Relaxed crystal structures

SiC (P63mc), relaxed in HSEsol:
{"group": "P6_3mc", "cell": {"a": 3.064, "c": 20.028}, "sites": [["Si", "2a", 0, 0, 0], ["Si", "2b", "1/3", "2/3", 0.1249], ["Si", "2b", "1/3", "2/3", 0.3751], ["Si", "2b", "1/3", "2/3", 0.75], ["C", "2a", 0, 0, 0.0938], ["C", "2b", "1/3", "2/3", 0.2187], ["C", "2b", "1/3", "2/3", 0.4688], ["C", "2b", "1/3", "2/3", 0.8441]]}
